Relaxed surfaces of RbBi4Mo26 (P4/mmm)

Miller indices refer to the conventional cell with roughly a = 4.5 Å, c = 28.8 Å. A slab's termination, or an adsorbate's site, needn't be the most stable one. Unless it was free, the lattice is the bulk crystal's, which may come from another functional.

A (112) slab (16 Bi, 104 Mo and 4 Rb atoms), relaxed in r2SCAN with the first 48 atoms held:
124
Lattice="6.3577 0 0 0 29.5223 0 0 0 28.0944" pbc="T T F"
Mo 1.589 5.382 11.792
Mo 4.768 5.382 11.792
Mo 0 13.392 11.931
Mo 3.179 13.392 11.931
Rb 0 28.153 11.931
Mo 1.589 21.402 12.07
Mo 4.768 21.402 12.07
Mo 1.589 8.438 12.466
Mo 4.768 8.438 12.466
Mo 0 16.446 12.605
Mo 3.179 16.446 12.605
Bi 1.589 24.749 12.808
Bi 4.768 24.749 12.808
Mo 0 3.617 13.031
Mo 3.179 3.629 13.033
Mo 1.589 11.515 13.145
Mo 4.768 11.515 13.145
Mo 0 19.491 13.276
Mo 3.179 19.492 13.276
Mo 0 6.607 13.69
Mo 3.179 6.609 13.69
Mo 1.589 14.584 13.822
Mo 4.768 14.584 13.822
Mo 0 22.47 13.933
Mo 3.179 22.483 13.936
Bi 1.589 1.35 14.158
Bi 4.768 1.35 14.158
Mo 0 9.653 14.362
Mo 3.179 9.654 14.362
Mo 1.589 17.662 14.5
Mo 4.768 17.662 14.5
Mo 1.589 4.697 14.897
Mo 4.768 4.697 14.897
Mo 0 12.707 15.035
Mo 3.179 12.707 15.035
Rb 3.179 27.469 15.035
Mo 1.589 20.718 15.174
Mo 4.768 20.718 15.174
Mo 1.589 7.753 15.57
Mo 4.768 7.753 15.57
Mo 0 15.762 15.709
Mo 3.179 15.761 15.709
Bi 1.589 24.065 15.912
Bi 4.768 24.065 15.912
Mo 0 2.945 16.138
Mo 3.179 2.932 16.135
Mo 1.589 10.831 16.249
Mo 4.768 10.831 16.249
Bi 1.581 3.793 7.344
Bi 4.777 3.793 7.344
Rb 3.179 0.422 7.825
Mo 0 10.91 8.397
Mo 3.179 10.911 8.397
Mo 1.589 18.856 8.523
Mo 4.769 18.856 8.523
Mo 1.582 6.234 8.849
Mo 4.776 6.234 8.849
Bi 1.59 24.803 8.923
Bi 4.768 24.803 8.923
Mo 0 14.078 9.036
Mo 3.179 14.08 9.036
Mo 1.592 21.907 9.092
Mo 4.766 21.907 9.092
Mo 1.59 9.23 9.406
Mo 4.768 9.23 9.406
Mo 0 17.137 9.532
Mo 3.179 17.136 9.531
Mo 0 4.48 9.787
Mo 3.179 4.473 9.78
Mo 1.589 12.238 10.018
Mo 4.768 12.238 10.018
Mo 0 20.135 10.173
Mo 3.179 20.132 10.172
Mo 0 7.358 10.615
Mo 3.179 7.351 10.611
Mo 1.589 15.258 10.706
Mo 4.768 15.258 10.706
Mo 3.179 23.103 10.745
Bi 1.59 2.146 10.846
Bi 4.768 2.146 10.846
Mo 0 23.11 10.754
Mo 0 10.353 11.303
Mo 3.179 10.352 11.303
Mo 1.589 18.322 11.436
Mo 4.768 18.322 11.436
Mo 0 18.778 16.348
Mo 3.179 18.777 16.348
Mo 0 5.985 16.778
Mo 3.179 5.984 16.778
Mo 1.59 13.906 16.872
Mo 4.768 13.906 16.872
Mo 0 21.816 17.065
Mo 3.179 21.805 17.066
Mo 0 9.02 17.516
Mo 3.179 9.019 17.515
Mo 1.589 16.943 17.556
Mo 4.768 16.943 17.556
Bi 1.587 1.04 17.925
Bi 4.77 1.04 17.925
Mo 1.59 4.165 17.95
Mo 4.767 4.165 17.95
Mo 0 12.029 18.164
Mo 3.179 12.029 18.164
Mo 1.588 19.932 18.195
Mo 4.77 19.932 18.195
Mo 1.589 7.109 18.621
Mo 4.769 7.109 18.621
Mo 0 15.049 18.785
Mo 3.179 15.051 18.786
Rb 0 26.221 18.758
Mo 1.589 10.23 19.166
Mo 4.768 10.23 19.166
Mo 0 18.009 19.438
Mo 3.179 18.014 19.442
Mo 0 3.017 19.53
Mo 3.179 3.015 19.53
Bi 1.594 22.775 19.463
Bi 4.763 22.775 19.463
Mo 0 5.421 19.81
Mo 3.179 5.419 19.809
Mo 1.589 13.392 19.784
Mo 4.768 13.392 19.784
Mo 0 20.311 20.106
Mo 3.179 20.31 20.106

A (111) slab (16 Bi, 104 Mo and 4 Rb atoms), relaxed in r2SCAN with the first 45 atoms held:
124
Lattice="6.3577 0 0 3.1788 29.0044 0 0 0 28.3665" pbc="T T F"
Mo 3.179 7.77 12.005
Mo 6.358 7.772 12.005
Mo 4.768 21.959 11.97
Mo 7.947 21.959 11.97
Mo 3.179 10.871 12.347
Mo 6.358 10.871 12.347
Bi 4.768 25.365 12.346
Bi 7.947 25.365 12.346
Mo 3.179 13.98 12.69
Mo 6.358 13.98 12.69
Bi 1.589 2.594 13.033
Bi 4.768 2.594 13.033
Mo 3.179 17.088 13.032
Mo 6.358 17.088 13.032
Mo 1.589 6 13.409
Mo 4.768 6 13.409
Mo 3.179 20.189 13.374
Mo 6.358 20.187 13.374
Mo 3.179 23.233 13.71
Mo 6.358 23.22 13.708
Mo 1.589 9.111 13.752
Mo 4.768 9.111 13.752
Mo 1.589 12.244 14.097
Mo 4.768 12.244 14.097
Rb 3.179 28.308 14.269
Mo 4.768 15.367 14.442
Mo 7.947 15.367 14.442
Mo 3.179 4.391 14.83
Mo 6.358 4.378 14.829
Mo 4.768 18.5 14.787
Mo 7.947 18.5 14.787
Mo 4.768 21.61 15.13
Mo 7.947 21.61 15.13
Mo 3.179 7.423 15.165
Mo 6.358 7.422 15.165
Mo 3.179 10.523 15.506
Mo 6.358 10.522 15.506
Bi 4.768 25.017 15.506
Bi 7.947 25.017 15.506
Mo 3.179 13.631 15.849
Mo 6.358 13.631 15.849
Bi 1.589 2.245 16.193
Bi 4.768 2.245 16.193
Mo 3.179 16.739 16.192
Mo 6.358 16.74 16.192
Rb 3.179 28.522 7.651
Mo 4.768 15.934 8.389
Mo 7.948 15.934 8.389
Mo 3.179 5.777 8.464
Mo 6.358 5.785 8.482
Bi 4.773 25.125 8.494
Bi 7.943 25.125 8.494
Mo 4.77 19.151 8.694
Mo 7.945 19.151 8.694
Mo 3.179 8.177 8.887
Mo 6.358 8.204 8.853
Mo 4.77 22.229 8.961
Mo 7.945 22.229 8.961
Mo 6.358 11.005 9.346
Bi 1.583 3.383 9.403
Bi 4.774 3.383 9.403
Mo 3.179 11.352 9.416
Mo 6.358 14.358 9.545
Mo 3.179 14.363 9.556
Mo 3.179 17.433 9.87
Mo 6.358 17.425 9.869
Mo 3.179 20.489 10.214
Mo 6.358 20.488 10.22
Mo 1.594 6.439 10.298
Mo 4.764 6.439 10.298
Mo 3.179 23.517 10.431
Mo 6.358 23.525 10.435
Mo 1.601 9.491 10.598
Mo 4.756 9.491 10.598
Mo 1.594 12.592 10.93
Mo 4.764 12.592 10.93
Rb 6.358 28.589 10.871
Mo 4.773 15.698 11.329
Mo 7.943 15.698 11.329
Mo 3.179 4.673 11.629
Mo 6.358 4.699 11.641
Mo 4.768 18.838 11.698
Mo 7.947 18.838 11.698
Mo 1.589 5.709 16.532
Mo 4.769 5.709 16.532
Mo 3.179 19.811 16.493
Mo 6.358 19.817 16.481
Mo 1.589 8.8 16.84
Mo 4.768 8.8 16.84
Mo 3.179 22.89 16.878
Mo 6.358 22.91 16.88
Mo 1.594 11.925 17.211
Mo 4.763 11.925 17.211
Mo 4.771 15.022 17.604
Mo 7.944 15.022 17.604
Mo 4.78 18.115 17.927
Mo 7.935 18.115 17.927
Mo 3.179 4.128 18.069
Mo 6.358 4.139 18.072
Mo 4.776 21.15 18.224
Mo 7.939 21.15 18.224
Mo 3.179 7.16 18.31
Mo 6.358 7.161 18.313
Rb 6.358 28.301 18.558
Mo 3.179 10.21 18.672
Mo 6.358 10.204 18.671
Mo 3.179 13.268 18.998
Mo 6.358 13.264 18.988
Mo 6.358 16.244 19.126
Bi 4.766 24.15 19.133
Bi 7.95 24.15 19.133
Mo 3.179 16.598 19.188
Mo 1.592 5.418 19.549
Mo 4.766 5.418 19.549
Mo 6.358 19.381 19.639
Mo 3.179 19.379 19.679
Mo 1.589 8.49 19.845
Mo 4.769 8.49 19.845
Bi 1.584 2.578 20.054
Bi 4.774 2.578 20.054
Mo 3.179 21.77 20.052
Mo 6.358 21.764 20.077
Mo 1.59 11.702 20.157
Mo 4.767 11.702 20.157

A (113) slab (16 Bi, 104 Mo and 4 Rb atoms), relaxed in r2SCAN with the first 52 atoms held:
124
Lattice="6.3577 0 0 3.1788 30.366 0 0 0 27.972" pbc="T T F"
Mo 3.179 4.76 12.05
Mo 1.589 9.698 12.009
Mo 4.768 9.698 12.009
Mo 3.179 14.658 11.976
Mo 6.358 14.658 11.976
Mo 4.768 19.643 11.951
Mo 7.947 19.643 11.951
Bi 4.768 29.849 11.978
Bi 7.947 29.849 11.978
Mo 6.358 4.761 12.05
Rb 3.179 26.373 12.503
Mo 3.179 7.721 13.03
Mo 6.358 7.722 13.03
Mo 1.589 12.681 12.996
Mo 4.768 12.681 12.996
Mo 3.179 17.618 12.955
Mo 6.358 17.62 12.956
Bi 4.768 22.897 13.027
Bi 7.947 22.897 13.027
Mo 1.589 2.736 13.055
Mo 4.768 2.736 13.055
Mo 3.179 20.515 13.913
Mo 6.358 20.527 13.917
Mo 1.589 5.708 14.038
Mo 4.768 5.708 14.038
Mo 3.179 10.691 14.012
Mo 6.358 10.691 14.012
Mo 4.768 15.674 13.986
Mo 7.947 15.674 13.986
Mo 3.179 0.866 14.11
Mo 6.358 0.854 14.106
Mo 1.589 8.7 15.027
Mo 4.768 8.7 15.027
Mo 3.179 13.66 14.994
Mo 6.358 13.659 14.994
Mo 4.768 18.645 14.969
Mo 7.947 18.645 14.969
Bi 4.768 28.85 14.996
Bi 7.947 28.85 14.996
Mo 3.179 3.763 15.068
Mo 6.358 3.761 15.068
Rb 6.358 25.374 15.521
Mo 3.179 6.723 16.048
Mo 6.358 6.723 16.048
Mo 1.589 11.683 16.014
Mo 4.768 11.683 16.014
Mo 3.179 16.622 15.974
Mo 6.358 16.62 15.973
Bi 4.768 21.899 16.045
Bi 7.947 21.899 16.045
Mo 1.589 1.738 16.073
Mo 4.768 1.738 16.073
Mo 3.167 3.475 8.138
Mo 6.372 3.478 8.137
Mo 1.59 7.7 8.218
Mo 4.767 7.695 8.214
Mo 3.162 12.565 8.235
Mo 6.375 12.566 8.235
Mo 4.769 17.479 8.237
Bi 1.587 1 8.621
Bi 4.774 1.022 8.601
Bi 4.758 23.158 8.872
Mo 3.18 5.876 9.04
Mo 6.356 5.877 9.039
Mo 1.589 10.731 9.047
Mo 4.768 10.75 9.045
Mo 4.777 20.364 9.029
Rb 6.47 27.733 9.014
Mo 3.213 15.611 9.076
Mo 6.323 15.608 9.076
Mo 7.955 20.563 9.096
Bi 7.937 23.693 9.556
Mo 3.167 18.56 9.929
Mo 6.375 18.557 9.926
Mo 3.181 8.736 10.012
Mo 6.355 8.736 10.012
Mo 1.59 13.682 9.956
Mo 4.768 13.692 9.978
Mo 1.59 3.787 10.075
Mo 4.768 3.79 10.07
Mo 3.174 21.481 10.807
Mo 6.347 21.473 10.791
Mo 3.185 1.824 11.049
Mo 3.169 11.673 11.04
Mo 6.367 11.673 11.04
Mo 4.768 16.637 11.034
Mo 7.948 16.655 10.96
Mo 6.352 1.834 11.05
Mo 1.589 6.73 11.078
Mo 4.768 6.728 11.077
Mo 4.768 14.639 16.921
Mo 1.589 14.656 16.933
Mo 1.59 4.72 17.043
Mo 4.769 4.725 17.042
Mo 6.35 19.546 16.967
Mo 3.187 19.557 16.969
Mo 3.182 9.69 17.054
Mo 6.354 9.69 17.053
Mo 3.201 30.294 17.214
Mo 6.337 30.287 17.208
Mo 7.947 17.549 17.947
Mo 4.767 17.599 17.944
Mo 1.589 7.638 18.019
Mo 4.768 7.646 18.02
Mo 3.15 12.635 18.041
Mo 6.387 12.637 18.041
Mo 3.205 2.821 18.094
Mo 6.335 2.822 18.095
Bi 7.949 28.131 18.514
Mo 3.187 5.832 18.847
Mo 6.349 5.833 18.847
Mo 4.767 10.675 18.808
Mo 1.59 10.779 18.844
Mo 4.769 0.894 18.915
Mo 1.592 1.08 18.938
Mo 3.269 15.514 18.908
Mo 6.262 15.515 18.911
Rb 3.1 23.878 19.043
Bi 4.765 28.624 19.157
Bi 7.942 20.294 19.443
Bi 4.772 20.302 19.454
Mo 1.588 13.701 19.765
Mo 3.153 17.808 19.887
Mo 6.384 17.805 19.889
